Relaxed crystal structures

PbAsO2Cl (P212121), relaxed in r2SCAN:
{"group": "P2_12_12_1", "cell": {"a": 7.007, "b": 9.985, "c": 11.449}, "sites": [["Pb", "4a", 0.0751, 0.0021, 0.4914], ["Pb", "4a", 0.1611, 0.3364, 0.7147], ["As", "4a", 0.0813, 0.6191, 0.4659], ["As", "4a", 0.1982, 0.3074, 0.1995], ["O", "4a", 0.0337, 0.7458, 0.3533], ["O", "4a", 0.1605, 0.4738, 0.1581], ["O", "4a", 0.1657, 0.745, 0.5709], ["O", "4a", 0.2016, 0.4268, 0.9051], ["Cl", "4a", 0.0663, 0.7652, 0.0314], ["Cl", "4a", 0.1551, 0.0203, 0.7587]]}

As2O5 (C2/c), relaxed in r2SCAN:
{"group": "C2/c", "cell": {"a": 6.33, "b": 8.301, "c": 6.647, "beta": 113.02}, "sites": [["As", "4b", 0, 0.5, 0], ["As", "4e", 0, 0.1849, 0.25], ["O", "4e", 0, 0.5784, 0.25], ["O", "8f", 0.1988, 0.0682, 0.4369], ["O", "8f", 0.1196, 0.3025, 0.1149]]}

As2O5 (P41212), relaxed in r2SCAN:
{"group": "P4_12_12", "cell": {"a": 8.609, "c": 4.634}, "sites": [["As", "4a", 0.0978, 0.0978, 0], ["As", "4a", 0.7159, 0.7159, 0], ["O", "4a", 0.4444, 0.4444, 0], ["O", "8b", 0.264, 0.1554, 0.2308], ["O", "8b", 0.2448, 0.9756, 0.8258]]}

PbAs4O12 (R-3), relaxed in r2SCAN:
{"group": "R-3", "cell": {"a": 8.365, "c": 23.258}, "sites": [["Pb", "6c", 0, 0, 0.142], ["As", "6c", 0, 0, 0.3435], ["As", "18f", 0.2874, 0.9849, 0.2552], ["O", "18f", 0.1932, 0.9532, 0.1898], ["O", "18f", 0.1513, 0.2143, 0.0797], ["O", "18f", 0.2077, 0.0967, 0.2988], ["O", "18f", 0.1047, 0.8979, 0.3882]]}

As2O5 (Pnma), relaxed in r2SCAN:
{"group": "Pnma", "cell": {"a": 6.202, "b": 6.104, "c": 8.871}, "sites": [["As", "4c", 0.2019, 0.25, 0.2368], ["As", "4c", 0.6589, 0.25, 0.8565], ["O", "4c", 0.5695, 0.25, 0.4485], ["O", "4c", -0.1623, 0.25, 0.0644], ["O", "4c", 0.461, 0.25, 0.1492], ["O", "8d", 0.8095, 0.0512, 0.7587]]}

As2O5 (Pnma), relaxed in r2SCAN:
{"group": "Pnma", "cell": {"a": 6.813, "b": 6.198, "c": 7.618}, "sites": [["As", "4c", 0.1243, 0.25, 0.2479], ["As", "4c", 0.8682, 0.25, 0.8888], ["O", "4c", 0.6643, 0.25, 0.0127], ["O", "4c", 0.079, 0.25, 0.0076], ["O", "4c", 0.3747, 0.25, 0.1866], ["O", "8d", 0.8742, 0.0473, 0.742]]}
